Relaxed structures: SnO on MoTe2

In the stack, the two sheets are strained by up to about 3% to share a cell.

The stack (Mo18O28Sn28Te36), relaxed in r2SCAN+rVV10:
110
Lattice="10.6288 0 0 3.0999 18.5106 0 0 0 23.8947" pbc="T T F"
Te 3.491 2.056 7.003
Te 7.033 2.054 7.008
Te 10.575 2.055 7.004
Te 1.644 5.142 7.004
Te 5.188 5.139 7.005
Te 8.731 5.139 7.006
Te 3.341 8.225 7.004
Te 6.886 8.224 7.004
Te 10.428 8.226 7.006
Te 5.039 11.309 7.003
Te 8.584 11.31 7.005
Te 12.125 11.311 7.007
Te 3.193 14.395 7.004
Te 6.739 14.395 7.002
Te 10.281 14.395 7.008
Te 4.891 17.482 7.001
Te 8.437 17.48 7.006
Te 11.977 17.48 7.007
Mo 0.006 0.002 8.794
Mo 3.551 0.004 8.79
Mo 7.093 -0.001 8.803
Mo 1.705 3.091 8.79
Mo 5.248 3.085 8.798
Mo 8.79 3.085 8.8
Mo 3.404 6.173 8.795
Mo 6.945 6.167 8.796
Mo 10.486 6.175 8.796
Mo 1.557 9.259 8.799
Mo 5.1 9.252 8.792
Mo 8.642 9.256 8.797
Mo 3.256 12.34 8.796
Mo 6.797 12.339 8.789
Mo 10.34 12.342 8.802
Mo 4.952 15.426 8.786
Mo 8.495 15.427 8.798
Mo 12.038 15.426 8.802
Te 3.482 2.059 10.581
Te 7.032 2.051 10.597
Te 10.584 2.06 10.584
Te 1.644 5.149 10.583
Te 5.186 5.137 10.59
Te 8.732 5.139 10.592
Te 3.342 8.227 10.59
Te 6.883 8.217 10.585
Te 10.429 8.231 10.593
Te 5.044 11.303 10.578
Te 8.577 11.309 10.59
Te 12.127 11.313 10.597
Te 3.203 14.394 10.587
Te 6.73 14.392 10.575
Te 10.278 14.395 10.6
Te 4.895 17.482 10.57
Te 8.427 17.48 10.593
Te 11.983 17.479 10.598
Sn 4.335 1.489 14.53
Sn 9.636 1.49 14.529
Sn 1.734 4.129 14.53
Sn 7.049 4.138 14.524
Sn 4.455 6.782 14.525
Sn 9.77 6.779 14.525
Sn 1.859 9.426 14.522
Sn 7.177 9.433 14.528
Sn 4.576 12.078 14.532
Sn 9.901 12.074 14.523
Sn 7.309 14.719 14.534
Sn 12.609 14.718 14.527
Sn 4.704 17.357 14.538
Sn 10.025 17.361 14.524
O 0.309 0.172 15.736
O 2.967 0.171 15.692
O 5.627 0.169 15.736
O 8.281 0.17 15.694
O 3.034 2.813 15.735
O 5.689 2.817 15.69
O 8.344 2.816 15.733
O 11 2.814 15.692
O 3.093 5.459 15.687
O 5.751 5.46 15.731
O 8.408 5.46 15.69
O 11.067 5.458 15.731
O 3.157 8.104 15.731
O 5.815 8.105 15.687
O 8.472 8.104 15.73
O 11.127 8.104 15.688
O 3.219 10.748 15.688
O 5.876 10.75 15.732
O 11.193 10.747 15.731
O 8.536 10.75 15.69
O 3.281 13.395 15.735
O 5.942 13.394 15.691
O 8.6 13.391 15.734
O 11.255 13.393 15.692
O 3.345 16.035 15.693
O 6.005 16.036 15.737
O 8.664 16.039 15.693
O 11.317 16.038 15.735
Sn 1.67 1.493 16.897
Sn 6.984 1.493 16.897
Sn 4.391 4.137 16.895
Sn 9.705 4.137 16.896
Sn 1.797 6.782 16.894
Sn 7.111 6.781 16.894
Sn 4.517 9.426 16.894
Sn 9.832 9.426 16.894
Sn 7.238 12.071 16.896
Sn 12.552 12.07 16.896
Sn 4.643 14.714 16.898
Sn 9.959 14.715 16.897
Sn 7.365 17.36 16.898
Sn 12.677 17.359 16.899
